Relaxed structures: β-In0.25Ga1.75O3/β-Ga2O3 on β-Al1.5In0.5O3(001)

Each layer is strained to the substrate's lattice, and an alloy is one ordered cell. In a superlattice, the layers' middles were held while the interfaces relaxed.

A superlattice of the two layers (Ga38In2O60), relaxed in r2SCAN:
100
Lattice="12.283 0 0 0 3.035 0 5.4539 0 28.5093" pbc="T T T"
O 1.887 0 0.609
O 7.98 1.518 0.614
Ga 4.727 1.518 1.121
Ga 10.902 0 1.166
O 5.729 0 1.409
O 11.896 1.518 1.455
Ga 7.641 0 1.778
Ga 1.524 1.518 1.769
O 9.545 0 2.452
O 3.412 1.518 2.451
O 1.353 0 3.177
O 7.487 1.518 3.174
Ga 3.245 0 3.862
Ga 9.385 1.518 3.864
O 5.159 0 4.181
O 11.296 1.518 4.189
Ga 12.293 0 4.479
Ga 6.151 1.518 4.479
O 9.034 0 5.023
O 2.892 1.518 5.023
O 12.763 0 6.251
O 6.622 1.518 6.251
Ga 9.504 0 6.796
Ga 3.363 1.518 6.796
O 4.359 0 7.083
O 10.5 1.518 7.083
Ga 6.271 0 7.41
Ga 12.413 1.518 7.41
O 8.164 0 8.097
O 2.023 1.518 8.097
O 12.248 0 8.815
O 6.107 1.518 8.815
Ga 1.858 0 9.501
Ga 8 1.518 9.501
O 3.771 0 9.828
O 9.913 1.518 9.828
Ga 10.907 0 10.124
Ga 4.771 1.518 10.13
O 7.652 0 10.668
O 13.8 1.518 10.666
O 11.369 0 11.897
O 5.255 1.518 11.904
Ga 14.276 1.518 12.44
Ga 8.113 0 12.45
O 2.993 0 12.739
O 9.106 1.518 12.733
Ga 4.916 0 13.079
Ga 11.014 1.518 13.061
O 12.925 1.518 13.732
O 6.801 0 13.785
O 10.857 0 14.46
O 4.752 1.518 14.479
Ga 12.748 0 15.129
Ga 6.655 1.518 15.213
O 14.654 0 15.484
O 8.578 1.518 15.536
Ga 3.381 1.518 15.742
Ga 9.573 0 15.834
O 12.346 1.518 16.277
O 6.347 0 16.384
O 3.98 1.518 17.46
O 10.046 0 17.622
Ga 12.737 1.518 18.063
Ga 6.788 0 18.179
O 13.721 0 18.348
O 7.784 1.518 18.466
In 15.786 0 18.812
Ga 9.658 1.518 18.808
O 11.53 1.518 19.485
O 5.554 0 19.59
O 9.497 0 20.211
O 15.695 1.518 20.35
Ga 11.38 0 20.874
Ga 5.359 1.518 21.011
O 13.292 0 21.208
O 7.264 1.518 21.328
Ga 14.275 1.518 21.538
Ga 8.249 0 21.609
O 11.001 1.518 22.035
O 5.028 0 22.167
O 14.901 1.518 23.233
O 8.717 0 23.397
Ga 11.384 1.518 23.828
Ga 5.447 0 23.959
O 12.369 0 24.11
O 6.442 1.518 24.245
In 14.422 0 24.58
Ga 8.324 1.518 24.579
O 16.476 0 25.34
O 10.192 1.518 25.264
O 8.17 0 25.993
O 14.334 1.518 26.129
Ga 10.061 0 26.666
Ga 16.273 1.518 26.746
O 11.98 0 26.988
O 5.89 1.518 27.067
Ga 6.878 0 27.339
Ga 12.945 1.518 27.366
O 9.73 1.518 27.845
O 15.916 0 27.898
